Relaxed point defects in AlSiNC (Pmc21)

Each is one defect in a periodic cell, named by the atoms that it adds and removes. Nearby atoms may have rearranged, and its site needn't be the most stable one. Unless it was free, the lattice is the bulk crystal's, which may come from another functional.

Si in place of one N atom (Al24C24N23Si25, charge +5), loosely relaxed in r2SCAN:
96
Lattice="0 0 -10.0605 9.26 0 -5.0302 0 -10.7009 0" pbc="T T T"
C 7.703 -6.257 -13.275
C 6.158 -3.598 -13.272
N 6.161 -8.819 -13.157
N 9.206 -8.811 -13.206
C 9.249 -3.636 -13.24
N 7.717 -0.815 -13.119
Si 7.683 -4.483 -12.663
Si 6.164 -7.091 -12.621
Si 9.247 -7.103 -12.635
Al 9.198 -1.808 -12.643
Al 4.659 -9.752 -12.525
Al 7.707 -9.74 -12.529
Al 6.208 -1.77 -12.543
C 3.079 -7.02 -10.773
C 6.161 -7.049 -10.764
C 4.614 -4.385 -10.759
C 7.676 -4.416 -10.772
C 1.531 -4.383 -10.733
N 4.656 -9.84 -10.645
N 7.736 -9.839 -10.629
N 6.211 -1.823 -10.619
Al 1.532 -0.969 -10.634
N 3.154 -1.849 -10.529
N 1.532 -9.817 -10.415
Si 9.205 -3.682 -10.171
Al 3.2 -8.821 -10.102
Si 1.532 -6.209 -10.129
Si 4.628 -6.193 -10.14
Si 7.693 -6.226 -10.135
Si 3.088 -3.594 -10.055
Si 6.155 -3.55 -10.095
Al 6.173 -8.876 -10.05
Al 9.153 -8.848 -9.991
Al 4.685 -0.876 -9.968
Al 7.727 -0.885 -9.976
Al 1.529 -9.724 -8.328
N 3.113 -8.813 -8.176
C 1.531 -6.274 -8.24
C 4.619 -6.257 -8.244
C 7.717 -6.244 -8.248
C 3.072 -3.637 -8.208
C 6.164 -3.599 -8.242
N 6.159 -8.822 -8.126
N 4.604 -0.818 -8.089
N 7.652 -0.82 -8.096
N 1.53 -0.752 -7.676
Si 3.076 -7.104 -7.605
Si 6.158 -7.093 -7.591
Si 9.245 -7.079 -7.579
Si 1.53 -4.497 -7.63
Si 4.639 -4.483 -7.633
Si 7.686 -4.457 -7.619
Al 3.122 -1.809 -7.612
Al 7.663 -9.752 -7.495
Al 4.613 -9.741 -7.5
Al 6.114 -1.77 -7.514
Al 9.007 -1.792 -7.363
Si 1.53 -0.596 -5.907
C 0 -7.074 -5.736
C 3.062 -7.074 -5.737
C 6.161 -7.05 -5.734
C 9.244 -7.02 -5.742
C 1.531 -4.434 -5.729
C 4.647 -4.417 -5.74
C 7.708 -4.385 -5.729
N 4.587 -9.841 -5.6
N 7.666 -9.84 -5.615
N 6.113 -1.823 -5.589
N 0.136 -1.759 -5.507
N 2.926 -1.763 -5.506
N 9.17 -1.848 -5.503
Al 9.123 -8.821 -5.071
Si 1.532 -6.242 -5.098
Si 4.629 -6.227 -5.104
Si 7.694 -6.193 -5.11
Si 3.118 -3.68 -5.143
Si 6.168 -3.549 -5.065
Al 3.167 -8.851 -4.964
Al 6.147 -8.876 -5.021
Si 9.234 -3.592 -5.026
Al 4.597 -0.887 -4.947
Al 7.639 -0.877 -4.938
Al 1.53 -2.245 -3.987
C 0.048 -3.542 -3.251
C 3.013 -3.54 -3.25
C 1.531 -6.264 -3.211
C 4.604 -6.243 -3.217
N -0.001 -8.853 -3.059
N 3.063 -8.853 -3.063
N 4.67 -0.821 -3.067
Si 4.636 -4.455 -2.59
N 1.533 -0.925 -2.626
Si 3.078 -7.08 -2.55
Si 1.531 -4.517 -2.539
Al 1.532 -9.727 -2.429
Al 3.317 -1.791 -2.329

Si in place of one N atom (Al24C24N23Si25, charge -1), loosely relaxed in r2SCAN:
96
Lattice="0 0 -10.0605 9.26 0 -5.0302 0 -10.7009 0" pbc="T T T"
C 6.119 -3.616 -13.259
Si 9.247 -8.913 -13.174
C 7.665 -6.18 -13.249
C 9.247 -3.599 -13.245
N 6.054 -8.851 -13.127
N 7.62 -0.929 -13.136
Si 6.163 -7.113 -12.598
Si 7.674 -4.421 -12.635
Al 6.098 -1.821 -12.552
Al 9.246 -1.75 -12.568
Al 4.548 -9.764 -12.504
Si 9.247 -6.899 -12.538
Al 7.47 -9.908 -12.401
N 1.587 -9.886 -10.776
C 3.066 -7.063 -10.724
C 6.162 -7.055 -10.738
C 9.248 -6.976 -10.675
C 1.531 -4.394 -10.732
C 4.614 -4.419 -10.732
C 7.692 -4.386 -10.734
N 4.596 -9.838 -10.615
N 3.083 -1.841 -10.621
N 6.137 -1.849 -10.619
N 9.248 -1.834 -10.632
N 7.615 -9.889 -10.514
Al 9.248 -8.911 -10.207
Si 1.521 -6.2 -10.115
Si 4.614 -6.217 -10.109
Si 7.691 -6.183 -10.1
Si 3.08 -3.567 -10.081
Si 6.149 -3.572 -10.076
Si 9.248 -3.567 -10.088
Al 3.035 -8.912 -10.035
Al 6.117 -8.881 -10.017
Al 7.691 -0.958 -9.986
Al 1.542 -0.892 -10.01
Al 4.615 -0.901 -9.996
N 9.247 -8.836 -8.161
C 4.624 -6.273 -8.212
C 7.687 -6.254 -8.218
C 1.57 -6.18 -8.218
C 3.116 -3.617 -8.229
C 6.162 -3.623 -8.219
C 9.248 -3.626 -8.225
N 3.178 -8.853 -8.099
N 6.171 -8.818 -8.118
N 1.613 -0.931 -8.108
N 7.714 -0.893 -8.116
N 4.651 -0.834 -8.097
Al 7.696 -9.794 -7.613
Si 3.073 -7.116 -7.569
Si 6.165 -7.106 -7.557
Si 9.249 -7.09 -7.624
Si 4.629 -4.483 -7.6
Si 7.705 -4.466 -7.596
Si 1.56 -4.421 -7.606
Al 4.687 -9.765 -7.474
Al 3.136 -1.821 -7.522
Al 6.174 -1.793 -7.512
Al 9.248 -1.798 -7.51
Al 1.762 -9.91 -7.375
C 9.249 -7.015 -5.781
N 7.648 -9.884 -5.745
C 3.072 -7.056 -5.709
C 6.169 -7.062 -5.694
C 1.544 -4.387 -5.705
C 4.622 -4.42 -5.702
C 7.704 -4.394 -5.702
N 4.64 -9.837 -5.585
N 3.1 -1.849 -5.59
N 6.153 -1.841 -5.59
N 9.247 -1.826 -5.576
N 1.621 -9.889 -5.487
Al 9.248 -8.94 -5.347
Si 1.545 -6.183 -5.069
Si 4.62 -6.218 -5.079
Si 7.715 -6.2 -5.086
Si 6.155 -3.566 -5.05
Al 3.117 -8.882 -4.987
Al 6.201 -8.91 -5.003
Si 3.088 -3.572 -5.046
Si 9.248 -3.558 -5.04
Al 1.546 -0.957 -4.958
Al 4.621 -0.901 -4.965
Al 7.694 -0.89 -4.978
C 1.55 -6.253 -3.187
C 4.611 -6.273 -3.182
C 3.074 -3.625 -3.189
N 3.064 -8.818 -3.088
N 1.522 -0.893 -3.088
N 4.583 -0.834 -3.066
Al 1.539 -9.795 -2.583
Si 1.531 -4.466 -2.565
Si 4.607 -4.483 -2.569
Si 3.071 -7.106 -2.525
Al 3.061 -1.794 -2.483

Si in place of one N atom (Al24C24N23Si25, charge +2, atomic moments summing to 0.5 μB), loosely relaxed in r2SCAN:
96
Lattice="0 0 -10.0605 9.26 0 -5.0302 0 -10.7009 0" pbc="T T T"
Si 8.814 -8.401 -13.465
C 7.806 -6.534 -13.277
C 6.194 -3.713 -13.255
N 6.018 -8.901 -13.122
N 7.652 -0.913 -13.148
Si 6.137 -7.191 -12.566
Si 7.757 -4.417 -12.588
Al 6.124 -1.86 -12.561
Al 9.236 -1.764 -12.561
Al 4.522 -9.824 -12.511
Al 7.435 -9.941 -12.419
N 1.556 -9.877 -10.725
C 3.095 -7.068 -10.718
C 6.185 -7.066 -10.725
C 1.553 -4.396 -10.719
C 4.631 -4.424 -10.718
C 7.726 -4.419 -10.721
N 4.582 -9.85 -10.622
N 7.653 -9.869 -10.557
N 6.147 -1.862 -10.634
N 3.069 -1.836 -10.627
N 9.244 -1.847 -10.638
Al 9.215 -8.902 -10.05
Si 1.582 -6.179 -10.107
Si 4.635 -6.217 -10.098
Si 7.696 -6.194 -10.068
Si 3.098 -3.552 -10.077
Si 6.163 -3.579 -10.071
Al 3.043 -8.904 -10.044
Al 6.099 -8.896 -10.028
Al 7.692 -0.968 -10.001
Al 1.526 -0.908 -10.021
Al 4.611 -0.917 -10.006
C 4.652 -6.254 -8.204
C 7.709 -6.27 -8.193
C 1.664 -6.121 -8.207
C 0.024 -3.621 -8.214
C 6.189 -3.63 -8.215
C 3.137 -3.548 -8.221
N 3.064 -8.807 -8.108
N 6.119 -8.826 -8.126
N 7.698 -0.902 -8.136
N 1.509 -0.789 -8.113
N 4.632 -0.82 -8.11
N 9.223 -8.861 -8.046
Al 7.607 -9.838 -7.613
Si 3.128 -7.077 -7.551
Si 6.17 -7.114 -7.553
Si 4.648 -4.455 -7.587
Si 7.724 -4.469 -7.586
Si 1.624 -4.362 -7.583
Al 4.603 -9.764 -7.488
Al 1.571 -9.733 -7.455
Al 6.151 -1.8 -7.518
Al 9.246 -1.8 -7.531
Al 3.092 -1.732 -7.524
Si 0.225 -6.737 -7.319
N 7.609 -9.923 -5.743
C 3.092 -7.054 -5.694
C 6.179 -7.087 -5.691
C 1.563 -4.391 -5.687
C 4.634 -4.424 -5.691
C 7.729 -4.427 -5.682
N 4.587 -9.851 -5.599
N 1.502 -9.825 -5.578
Al 9.208 -8.987 -5.624
C 0.033 -6.995 -5.559
N 6.149 -1.871 -5.583
N 3.075 -1.833 -5.6
N 9.246 -1.842 -5.591
Si 4.642 -6.223 -5.07
Si 7.722 -6.233 -5.127
Si 6.174 -3.596 -5.057
Al 3.076 -8.889 -5.012
Al 6.141 -8.941 -5.018
Si 1.61 -6.166 -5.006
Si 0.015 -3.566 -5.036
Si 3.105 -3.558 -5.041
Al 1.524 -0.927 -4.998
Al 4.613 -0.92 -4.978
Al 7.684 -0.936 -4.997
C 4.642 -6.297 -3.172
C 0.01 -3.639 -3.182
C 3.108 -3.64 -3.185
N 3.046 -8.845 -3.095
C 1.576 -6.259 -3.146
N 1.528 -0.884 -3.114
N 4.606 -0.885 -3.079
Al 1.562 -9.828 -2.557
Si 0.011 -7.08 -2.579
Si 3.095 -7.129 -2.514
Si 1.561 -4.459 -2.548
Si 4.629 -4.51 -2.549
Al 3.066 -1.811 -2.497
C 0.032 -7.018 -0.701
Si 0.007 -3.567 -0.02

Si in place of one N atom (Al24C24N23Si25, charge +4, atomic moments summing to 0.5 μB), loosely relaxed in r2SCAN:
96
Lattice="0 0 -10.0605 9.26 0 -5.0302 0 -10.7009 0" pbc="T T T"
C 6.171 -3.654 -13.251
N 9.182 -8.841 -13.236
C 7.691 -6.281 -13.246
C 9.256 -3.645 -13.248
N 6.16 -8.874 -13.133
N 7.715 -0.872 -13.119
Si 9.232 -7.118 -12.726
Si 6.168 -7.148 -12.6
Si 7.713 -4.484 -12.636
Al 9.253 -1.806 -12.557
Al 4.68 -9.85 -12.457
Al 7.707 -9.809 -12.531
Al 6.178 -1.823 -12.545
C 3.091 -7.054 -10.716
C 6.177 -7.105 -10.738
C 7.732 -4.459 -10.737
C 1.543 -4.422 -10.724
C 4.635 -4.439 -10.733
N 4.632 -9.904 -10.606
N 7.671 -9.875 -10.619
N 3.095 -1.872 -10.618
N 6.178 -1.882 -10.615
N 9.251 -1.852 -10.621
N 1.543 -9.867 -10.546
Al 3.131 -8.907 -10.125
Si 1.543 -6.204 -10.12
Si 4.64 -6.215 -10.113
Si 7.665 -6.218 -10.099
Si 3.092 -3.598 -10.076
Si 6.17 -3.602 -10.075
Si 9.246 -3.598 -10.07
Al 6.099 -8.94 -10.026
Al 1.544 -0.992 -10.023
Al 4.635 -0.968 -9.981
Al 7.694 -0.955 -9.989
Al 8.84 -8.81 -9.757
N 3.163 -8.843 -8.203
C 1.543 -6.282 -8.227
C 4.656 -6.282 -8.216
C 7.729 -6.31 -8.224
C 6.176 -3.654 -8.222
C 3.09 -3.645 -8.217
N 6.186 -8.875 -8.104
N 1.543 -0.874 -8.105
N 4.631 -0.873 -8.089
N 7.709 -0.874 -8.103
Al 1.542 -9.759 -8.005
N 9.228 -8.867 -7.977
Si 3.114 -7.119 -7.695
Si 6.179 -7.148 -7.569
Si 1.544 -4.473 -7.612
Si 4.634 -4.484 -7.606
Si 7.714 -4.482 -7.595
Al 4.639 -9.811 -7.501
Si 9.258 -7.095 -7.51
Al 3.094 -1.806 -7.527
Al 6.168 -1.824 -7.515
Al 9.231 -1.814 -7.502
Al 7.666 -9.851 -7.427
Si 1.544 -8.369 -5.966
C 0.084 -7.15 -5.741
C 3.004 -7.149 -5.738
C 6.169 -7.105 -5.707
C 9.256 -7.053 -5.686
C 4.615 -4.459 -5.707
C 1.543 -4.406 -5.708
C 7.712 -4.439 -5.703
N 4.677 -9.876 -5.588
N 7.715 -9.904 -5.577
N 3.096 -1.852 -5.591
N 6.17 -1.883 -5.585
N 9.253 -1.871 -5.588
Al 9.215 -8.907 -5.096
Si 4.682 -6.218 -5.068
Si 7.706 -6.214 -5.082
Al 6.247 -8.94 -4.995
Si 1.544 -6.098 -5.003
Si 3.102 -3.598 -5.04
Si 6.177 -3.602 -5.045
Si 9.256 -3.598 -5.046
Al 4.653 -0.955 -4.959
Al 1.544 -1.159 -4.877
Al 7.713 -0.968 -4.95
Al 3.506 -8.811 -4.727
C 1.544 -6.286 -3.163
C 4.618 -6.309 -3.194
C 0.002 -3.642 -3.191
C 3.085 -3.643 -3.191
N 4.637 -0.874 -3.072
N 1.544 -0.848 -3.062
N 3.119 -8.866 -2.947
Si 4.633 -4.483 -2.565
Si 3.09 -7.095 -2.48
Si 1.544 -4.461 -2.543
Al 3.116 -1.815 -2.472
Al 1.544 -9.8 -2.416

N in place of one C atom (Al48C47N49Si48, charge +1), relaxed in r2SCAN:
192
Lattice="-9.26 0 -10.0605 -9.26 0 10.0605 -9.26 10.7009 0" pbc="T T T"
C -13.889 4.422 -8.215
C -15.432 7.071 -8.219
N -12.349 1.849 -8.101
N -9.26 1.866 -8.066
N -16.978 9.853 -8.096
Si -12.353 3.578 -7.571
Si -13.89 6.223 -7.597
Al -10.815 0.917 -7.488
Al -7.705 0.918 -7.488
Al -18.52 8.906 -7.52
Al -15.43 8.909 -7.521
C -15.425 3.629 -5.704
C -12.324 3.625 -5.709
N -9.26 3.639 -5.719
C -16.975 6.283 -5.7
C -13.886 6.281 -5.698
C -10.787 6.269 -5.703
N -13.892 0.851 -5.587
N -10.796 0.876 -5.589
N -7.724 0.876 -5.589
N -18.52 8.859 -5.587
N -15.434 8.86 -5.588
Si -16.975 4.481 -5.081
Si -13.888 4.482 -5.08
Si -10.823 4.498 -5.081
Al -15.437 1.792 -5.002
Al -12.358 1.787 -5.002
Al -9.26 1.788 -5.01
Al -6.162 1.787 -5.002
Si -18.52 7.122 -5.047
Si -15.434 7.124 -5.048
Si -12.347 7.121 -5.047
Al -20.062 9.785 -4.971
Al -16.978 9.786 -4.971
Al -13.886 9.779 -4.97
C -16.976 4.421 -3.182
C -13.888 4.42 -3.185
C -10.79 4.413 -3.205
C -7.73 4.413 -3.205
C -21.609 7.071 -3.188
C -18.52 7.073 -3.188
C -15.431 7.071 -3.188
C -12.343 7.069 -3.19
C -9.26 7.074 -3.189
N -15.435 1.847 -3.066
N -12.349 1.846 -3.076
N -6.171 1.846 -3.076
N -9.26 1.862 -3.098
N -23.152 9.848 -3.073
N -13.888 9.848 -3.073
N -20.063 9.855 -3.076
N -16.977 9.855 -3.076
Si -20.063 6.223 -2.567
Si -16.977 6.224 -2.567
Si -13.889 6.223 -2.565
Si -10.801 6.227 -2.567
Al -13.894 0.916 -2.453
Al -10.806 0.922 -2.458
Al -7.714 0.922 -2.458
Al -4.627 0.916 -2.453
Si -18.52 3.58 -2.534
Si -15.434 3.58 -2.531
Si -12.349 3.576 -2.537
Si -9.26 3.58 -2.523
Si -6.171 3.576 -2.537
Al -21.607 8.91 -2.492
Al -18.52 8.912 -2.493
Al -15.434 8.91 -2.492
Al -12.346 8.909 -2.488
Al -16.978 0.92 -2.447
C -18.52 3.63 -0.668
C -15.437 3.632 -0.668
C -12.347 3.634 -0.68
C -9.26 3.632 -0.675
C -6.173 3.634 -0.68
C -23.149 6.284 -0.668
C -20.062 6.281 -0.666
C -16.978 6.281 -0.666
C -13.891 6.284 -0.668
C -10.803 6.281 -0.673
C -7.716 6.281 -0.673
N -13.888 0.852 -0.556
N -10.799 0.856 -0.563
N -7.72 0.856 -0.563
N -4.632 0.852 -0.556
N -24.694 8.855 -0.555
N -21.604 8.856 -0.557
N -18.52 8.857 -0.559
N -15.436 8.856 -0.557
N -12.346 8.855 -0.555
N -9.26 8.854 -0.553
N -16.978 0.853 -0.543
N -1.541 0.852 -0.543
Si -20.06 4.482 -0.052
Si -16.98 4.482 -0.052
Si -13.891 4.483 -0.054
Si -10.806 4.481 -0.052
Si -7.714 4.482 -0.052
Si -4.628 4.483 -0.054
Al -18.52 1.794 0.027
Al -15.429 1.792 0.023
Al -12.344 1.794 0.021
Al -9.26 1.793 0.028
Al -6.176 1.794 0.021
Al -3.09 1.792 0.023
Si -21.605 7.124 -0.019
Si -18.52 7.126 -0.022
Si -15.435 7.124 -0.019
Si -12.348 7.122 -0.018
Si -9.26 7.12 -0.017
Al -26.236 9.779 0.064
Al -23.148 9.781 0.06
Al -20.062 9.786 0.058
Al -16.978 9.786 0.058
Al -13.892 9.781 0.061
Al -10.804 9.779 0.065
C -13.891 4.422 1.845
C -10.804 4.42 1.844
C -7.716 4.42 1.844
C -21.605 7.072 1.843
C -18.52 7.077 1.841
C -15.435 7.072 1.843
C -12.348 7.07 1.842
C -9.26 7.07 1.842
C -20.059 4.423 1.867
C -16.981 4.423 1.867
N -15.431 1.849 1.96
N -12.344 1.849 1.955
N -9.26 1.85 1.958
N -6.175 1.849 1.955
N -23.148 9.85 1.959
N -20.063 9.854 1.957
N -16.977 9.854 1.956
N -13.892 9.85 1.959
N -10.803 9.852 1.965
Si -18.52 3.588 2.467
Si -15.427 3.577 2.49
Si -12.347 3.58 2.496
Si -9.26 3.582 2.498
Si -6.173 3.58 2.496
Si -20.062 6.234 2.457
Si -16.978 6.234 2.457
Si -13.89 6.223 2.464
Si -10.804 6.222 2.463
Si -7.716 6.222 2.463
Al -21.604 8.912 2.538
Al -18.52 8.918 2.537
Al -15.436 8.913 2.538
Al -12.35 8.908 2.539
Al -13.883 0.919 2.574
Al -10.801 0.923 2.578
Al -7.718 0.923 2.578
Al -4.637 0.92 2.574
C -15.456 3.624 4.352
C -12.355 3.629 4.356
C -9.26 3.632 4.358
C -16.993 6.268 4.358
C -13.895 6.281 4.362
C -10.805 6.283 4.361
N -13.888 0.851 4.473
N -10.803 0.851 4.476
N -7.717 0.851 4.477
N -21.599 8.849 4.473
N -15.441 8.849 4.473
N -18.52 8.855 4.473
N -12.347 8.86 4.473
Si -16.957 4.498 4.98
Si -13.892 4.482 4.981
Si -10.805 4.481 4.98
Si -18.52 7.135 5.018
Si -15.434 7.121 5.013
Si -12.346 7.123 5.013
Al -12.343 1.792 5.058
Al -9.26 1.794 5.058
Al -20.062 9.785 5.096
Al -16.978 9.785 5.096
Al -13.894 9.779 5.091
C -13.892 4.42 6.875
C -10.804 4.421 6.879
C -15.437 7.068 6.87
N -12.346 1.847 6.994
N -9.26 1.846 6.995
N -20.063 9.85 6.994
N -16.977 9.85 6.994
Si -12.346 3.58 7.529
Si -16.98 6.227 7.493
Si -13.891 6.223 7.495
Al -10.802 0.92 7.613
Al -18.52 8.913 7.575
Al -15.434 8.909 7.572
C -12.343 3.632 9.392
Si -15.432 7.122 10.043

Si in place of one Al atom (Al47C48N48Si49, charge +1), relaxed in r2SCAN:
192
Lattice="-9.26 0 -10.0605 -9.26 0 10.0605 -9.26 10.7009 0" pbc="T T T"
N -9.26 1.846 -8.223
C -13.89 4.421 -8.218
C -15.434 7.073 -8.223
N -12.344 1.848 -8.11
N -16.978 9.854 -8.111
Si -12.351 3.584 -7.563
Si -13.891 6.224 -7.6
Al -10.813 0.916 -7.499
Al -7.707 0.916 -7.498
Al -18.52 8.906 -7.522
Al -15.43 8.908 -7.524
C -15.435 3.63 -5.705
C -12.35 3.631 -5.71
C -9.26 3.616 -5.73
C -16.978 6.282 -5.703
C -13.891 6.284 -5.703
C -10.803 6.28 -5.705
N -13.888 0.852 -5.588
N -10.795 0.857 -5.609
N -7.725 0.857 -5.608
N -18.52 8.857 -5.595
N -15.436 8.856 -5.592
Si -16.979 4.48 -5.088
Si -13.893 4.483 -5.086
Si -10.805 4.477 -5.092
Si -18.52 7.123 -5.054
Si -15.436 7.122 -5.052
Si -12.348 7.121 -5.051
Al -15.433 1.793 -5.01
Al -12.346 1.794 -5.012
Al -9.261 1.791 -5.002
Al -6.175 1.794 -5.012
Al -20.062 9.783 -4.978
Al -16.979 9.783 -4.977
Al -13.892 9.78 -4.974
C -16.982 4.418 -3.181
C -13.893 4.42 -3.189
C -10.802 4.417 -3.195
C -7.718 4.417 -3.194
C -21.603 7.069 -3.191
C -18.52 7.072 -3.194
C -15.438 7.068 -3.191
C -12.348 7.071 -3.191
C -9.26 7.071 -3.192
N -15.44 1.846 -3.066
N -12.348 1.844 -3.078
N -9.26 1.844 -3.076
N -6.173 1.844 -3.078
N -23.149 9.848 -3.075
N -13.892 9.848 -3.075
N -20.063 9.854 -3.081
N -16.978 9.854 -3.08
Si -18.52 3.567 -2.556
Si -20.06 6.222 -2.572
Si -16.981 6.223 -2.572
Si -13.891 6.223 -2.571
Si -10.804 6.22 -2.574
Al -16.987 0.93 -2.48
Al -13.89 0.917 -2.462
Al -10.804 0.92 -2.455
Al -7.716 0.92 -2.455
Al -4.63 0.917 -2.462
Si -15.433 3.584 -2.538
Si -12.347 3.58 -2.541
Si -9.26 3.579 -2.539
Si -6.173 3.58 -2.541
Al -21.603 8.908 -2.497
Al -18.52 8.912 -2.497
Al -15.437 8.908 -2.497
Al -12.351 8.909 -2.496
C -18.52 3.542 -0.652
C -15.432 3.634 -0.678
C -12.348 3.63 -0.681
C -9.26 3.63 -0.681
C -6.173 3.63 -0.681
C -23.153 6.286 -0.673
C -20.055 6.268 -0.673
C -16.985 6.267 -0.673
C -13.887 6.286 -0.673
C -10.803 6.282 -0.677
C -7.717 6.282 -0.676
N -13.912 0.85 -0.561
N -10.808 0.85 -0.558
N -7.712 0.85 -0.558
N -4.608 0.85 -0.561
N -24.704 8.873 -0.56
N -21.605 8.853 -0.562
N -18.52 8.851 -0.562
N -15.436 8.853 -0.562
N -12.336 8.873 -0.56
N -9.26 8.858 -0.561
N -17.069 0.91 -0.53
N -1.45 0.91 -0.53
Si -13.882 4.485 -0.055
Si -10.803 4.478 -0.056
Si -7.717 4.478 -0.056
Si -4.638 4.485 -0.055
Si -18.52 1.803 0.016
Al -15.427 1.813 0.03
Al -12.351 1.793 0.021
Al -9.26 1.793 0.022
Al -6.169 1.793 0.021
Al -3.092 1.813 0.03
Si -20.078 4.478 -0.05
Si -16.963 4.478 -0.05
Si -21.608 7.12 -0.022
Si -18.52 7.122 -0.02
Si -15.433 7.12 -0.022
Si -12.341 7.126 -0.021
Si -9.26 7.115 -0.021
Al -26.251 9.776 0.063
Al -23.149 9.778 0.06
Al -20.062 9.78 0.059
Al -16.978 9.78 0.059
Al -13.892 9.778 0.06
Al -10.79 9.776 0.063
C -20.066 4.422 1.838
C -16.975 4.422 1.838
C -13.891 4.421 1.842
C -10.805 4.421 1.841
C -7.715 4.421 1.841
C -21.607 7.071 1.837
C -18.52 7.073 1.838
C -15.434 7.071 1.837
C -12.346 7.073 1.837
C -9.26 7.072 1.837
N -10.802 9.854 1.949
N -15.436 1.848 1.951
N -12.35 1.846 1.955
N -9.26 1.846 1.957
N -6.17 1.847 1.955
N -20.063 9.849 1.957
N -16.977 9.849 1.957
N -23.15 9.851 1.957
N -13.891 9.851 1.957
Si -18.52 3.603 2.477
Si -15.43 3.583 2.497
Si -12.346 3.58 2.494
Si -9.26 3.582 2.489
Si -6.175 3.58 2.494
Si -20.065 6.23 2.461
Si -16.976 6.23 2.462
Si -13.89 6.224 2.46
Si -10.804 6.221 2.459
Si -7.717 6.221 2.459
Al -21.605 8.91 2.539
Al -18.52 8.912 2.541
Al -15.436 8.91 2.539
Al -12.35 8.908 2.536
Al -13.887 0.919 2.576
Al -10.804 0.919 2.571
Al -7.715 0.919 2.571
Al -4.633 0.919 2.576
C -15.431 3.631 4.351
C -12.346 3.63 4.356
C -9.26 3.632 4.35
C -16.977 6.28 4.356
C -13.889 6.284 4.357
C -10.803 6.282 4.358
N -7.714 0.85 4.473
N -13.893 0.852 4.473
N -10.806 0.85 4.472
N -21.606 8.855 4.474
N -18.52 8.855 4.478
N -15.434 8.855 4.474
N -12.344 8.856 4.468
Al -9.26 1.793 5.03
Si -16.976 4.477 4.969
Si -13.888 4.483 4.974
Si -10.801 4.48 4.972
Si -18.52 7.12 5.01
Si -15.433 7.12 5.01
Si -12.345 7.122 5.009
Al -12.348 1.793 5.05
Al -20.065 9.781 5.091
Al -16.976 9.781 5.091
Al -13.888 9.78 5.087
C -13.888 4.42 6.872
C -10.798 4.418 6.879
C -15.433 7.071 6.869
N -12.341 1.845 6.995
N -9.26 1.847 6.969
N -20.063 9.858 7.001
N -16.977 9.858 7.001
Si -12.348 3.583 7.522
Si -16.976 6.22 7.486
Si -13.889 6.223 7.489
Al -10.793 0.93 7.58
Al -18.52 8.904 7.565
Al -15.43 8.908 7.565
C -12.348 3.634 9.382
Si -15.439 7.126 10.039
